Relaxed structures from a DFT study of Hf on Si's site in Si3N4 (P63/m)

They can include metastable forms, forms that only their symmetry keeps from distorting, and reference structures, such as a clean host or a free molecule. Many lattices were held, and may come from another functional. Learned potentials proposed many of the starting structures, and made any amorphous part.

A supercell with the defect (1 Hf, 96 N and 71 Si atoms, charge -1, net moment 1 μB), relaxed in HSE06:
168
Lattice="0 -13.173 0 11.4082 -6.5865 0 -3.8027 6.5865 11.6245" pbc="T T T"
N 8.614 -15.342 0.73
Si 5.41 -14.69 0.721
Si 10.019 -14.326 0.723
N 5.209 -12.971 0.718
N 8.988 -11.175 0.724
Si 7.389 -10.51 0.696
N 4.821 -8.766 0.729
N 7.588 -8.803 0.711
Si 1.588 -8.103 0.724
Si 9.174 -8.119 0.734
Si 6.224 -7.745 0.726
N 1.411 -6.372 0.72
N 5.16 -4.625 0.735
Si 3.593 -3.895 0.744
N 1.022 -2.163 0.732
N 3.817 -2.186 0.742
Si 2.432 -1.149 0.738
N 1.397 -11.191 0.763
N -0.004 -8.782 0.752
N 8.917 -6.425 0.756
Si -0.203 -10.513 0.865
N 6.591 -11.019 2.134
Si 7.818 -15.852 2.18
N 6.233 -15.147 2.177
N 2.399 -13.377 2.195
N 10.001 -13.377 2.176
Si 5.183 -12.027 2.173
Si 2.225 -11.65 2.203
Si 9.827 -11.649 2.165
N 3.814 -10.977 2.197
Si 4.016 -9.262 2.18
N 2.43 -8.553 2.178
N 10.032 -8.558 2.184
N 6.183 -6.795 2.178
Si 1.382 -5.431 2.177
Si 8.984 -5.448 2.185
Si 6.017 -5.069 2.175
N 0.008 -4.388 2.168
N 2.78 -4.406 2.187
N 7.607 -4.392 2.184
Si 0.211 -2.67 2.18
N 10.395 -17.609 2.296
N 8.623 -15.341 3.632
Si 5.391 -14.698 3.628
Si 10.032 -14.329 3.627
N 5.2 -12.979 3.619
N 8.997 -11.196 3.609
Si 7.405 -10.507 3.562
N 4.822 -8.761 3.631
N 7.605 -8.788 3.606
Si 1.595 -8.112 3.633
Si 9.195 -8.107 3.636
Si 6.225 -7.743 3.627
N 1.41 -6.386 3.625
N 5.179 -4.615 3.626
Si 3.593 -3.914 3.635
N 1.017 -2.172 3.634
N 3.8 -2.201 3.64
Si 2.422 -1.155 3.642
N 1.392 -11.196 3.663
Si -0.2 -10.506 3.7
N 0.004 -8.786 3.65
N 9.001 -6.387 3.654
N 6.595 -11.024 4.969
Si 5.186 -12.037 5.085
Si 2.223 -11.656 5.108
N 3.812 -10.98 5.096
Si 4.02 -9.268 5.085
N 2.436 -8.556 5.085
N -1.399 -6.791 5.074
N 6.192 -6.789 5.078
Si 1.38 -5.436 5.077
Si 8.983 -5.432 5.098
Si -1.579 -5.065 5.067
Si 6.016 -5.061 5.076
N 0.01 -4.39 5.064
N 2.786 -4.426 5.079
N 7.607 -4.387 5.086
Si 0.21 -2.673 5.086
Si 7.815 -2.669 5.084
N -1.375 -1.965 5.091
N 6.226 -1.976 5.08
N 2.382 -0.209 5.094
N -1.024 2.178 5.131
Si 7.403 -10.511 6.4
N 8.626 -15.334 6.533
N 5.118 -13.013 6.515
N 1.362 -11.21 6.549
N 9.002 -11.191 6.506
N 0.017 -8.773 6.539
N 4.813 -8.755 6.534
N 7.601 -8.781 6.507
Si 1.61 -8.102 6.541
Si 9.192 -8.102 6.546
Si -1.369 -7.737 6.531
Si 6.215 -7.737 6.533
N 1.41 -6.382 6.53
N 5.18 -4.59 6.518
Si 3.583 -3.923 6.531
N 1.018 -2.181 6.537
N 3.784 -2.217 6.541
Si 5.371 -1.534 6.53
Si 2.421 -1.159 6.544
Si -0.206 -10.482 6.559
N 9.009 -6.372 6.557
N 6.472 -11.066 7.647
Si 5.141 -12.024 7.994
N 3.749 -10.987 7.996
Si 4.027 -9.292 7.988
N 2.454 -8.539 8
N -1.394 -6.795 7.976
N 6.129 -6.748 7.961
Si 1.368 -5.433 7.983
Si -1.6 -5.066 7.993
Si 6.011 -5.027 7.973
N 0 -4.388 7.97
N 2.786 -4.436 7.981
N 7.609 -4.372 7.987
Si 0.205 -2.676 7.989
Si 7.817 -2.655 7.988
N 6.219 -1.985 7.982
N -1.364 -1.943 7.993
N 2.37 -0.216 7.999
Si -2.407 1.191 7.994
Si 2.18 1.509 8.006
N -1.026 2.228 7.999
Hf 7.097 -10.455 9.445
N 4.914 -8.837 9.444
N 7.635 -8.51 9.441
Si 1.599 -8.098 9.443
Si -1.377 -7.719 9.446
Si 6.213 -7.637 9.44
N 1.395 -6.378 9.437
N -2.393 -4.679 9.446
N 5.185 -4.589 9.435
Si 3.582 -3.925 9.43
N 1.014 -2.189 9.445
N 3.785 -2.216 9.44
Si 5.382 -1.551 9.444
Si -2.172 -1.434 9.446
Si 2.413 -1.166 9.447
N 5.198 0.159 9.447
N -2.788 4.437 9.445
N 0.006 -8.765 9.451
N -2.29 0.291 9.451
N 1.335 1.955 9.453
Si -0.224 2.698 9.459
N 3.748 -10.987 10.903
Si 4.025 -9.292 10.9
N 2.452 -8.54 10.886
N -1.395 -6.795 10.916
N 6.131 -6.749 10.919
Si 1.368 -5.434 10.892
Si -1.599 -5.066 10.9
Si 6.013 -5.028 10.897
N 0 -4.387 10.916
N 2.786 -4.438 10.877
N 7.611 -4.373 10.895
Si 0.206 -2.676 10.902
Si 7.817 -2.655 10.901
N 6.221 -1.984 10.906
N -1.364 -1.944 10.899
N 2.369 -0.215 10.896
Si 5.139 1.149 10.9
Si -2.406 1.191 10.907
Si 2.177 1.509 10.9
N -1.025 2.228 10.922
N 6.472 -11.068 11.243
